Relaxed structures: Ti5Ge3 on ZnS(110)

The contact is strained to fit the semiconductor's face, in one or more orientations, and the learned potential PET-MAD chose the terminations. DFT then relaxed each cell, with the semiconductor's middle held.

A periodic cell with two interfaces (Ge10S28Ti20Zn23), relaxed in r2SCAN:
81
Lattice="0 5.388 0 -7.6198 0 0 3.4434 1.6179 36.4983" pbc="T T T"
Zn -5.715 2.694 0
Zn -1.905 2.694 0
S -3.81 4.041 0
S 0 4.041 0
S -5.715 1.347 1.905
S -1.905 1.347 1.905
Zn -3.81 5.388 1.905
Zn 0 5.388 1.905
Zn -5.715 2.694 3.81
Zn -1.905 2.694 3.81
S -3.81 4.041 3.81
S 0 4.041 3.81
S -5.698 1.333 5.701
S -1.918 1.347 5.717
Zn -3.801 5.354 5.737
Zn -0.006 5.412 5.703
Zn -5.731 2.722 7.556
Zn -1.88 2.691 7.618
S -0.002 4.03 7.594
S -3.801 4.033 7.692
S -5.838 1.38 9.424
S -1.777 1.285 9.47
Zn -3.819 5.575 9.453
Zn 0.061 5.24 9.558
Zn -1.335 1.828 11.696
S -3.82 3.091 11.719
S -4.089 5.707 11.81
Ti -5.814 1.918 11.873
S 0.435 4.28 11.873
Ti -5.092 4.355 13.437
Ti -3.217 1.676 13.569
Ti -0.281 5.713 13.83
Ti -0.305 2.994 13.915
Ge -5.675 1.682 14.437
Ge -2.554 4.372 14.399
Ge -1.75 1.654 15.778
Ge 1.173 4.369 15.752
Ti -4.09 3.022 16.145
Ti -4.094 5.708 16.132
Ti 0.632 1.668 16.719
Ti -1.222 4.354 16.745
Ge -4.957 1.662 18.301
Ti -2.259 1.671 18.284
Ge -3.254 4.38 18.312
Ti 1.685 4.358 18.29
Ti 0.631 1.696 19.882
Ti -1.222 4.388 19.888
Ti -4.141 3.014 20.453
Ti -4.109 5.717 20.506
Ge -1.799 1.707 20.796
Ge 1.195 4.403 20.806
Ge -2.617 4.299 22.219
Ge 1.99 1.686 22.256
Ti -0.268 3.033 22.6
Ti -0.357 5.745 22.573
Ti -3.115 1.566 23.129
Ti -5.172 4.415 23.199
S -1.139 1.731 24.483
S 0.421 4.459 24.452
Ti -1.999 4.08 24.735
S -3.945 5.547 25.025
S 1.589 2.921 26.925
Zn -4.204 1.574 26.977
S -2.341 3.065 27.018
Zn -0.376 1.858 27.154
Zn 1.56 4.242 28.795
S -0.364 5.638 28.832
Zn -2.307 4.36 28.935
S -4.2 5.658 28.906
Zn -4.198 1.638 30.783
Zn -0.353 1.598 30.756
S -2.266 2.952 30.796
S 1.523 2.978 30.786
Zn -2.271 4.312 32.688
Zn 1.539 4.312 32.688
S -4.176 5.659 32.688
S -0.366 5.659 32.688
Zn -4.176 1.618 34.593
Zn -0.366 1.618 34.593
S -2.271 2.965 34.593
S 1.539 2.965 34.593
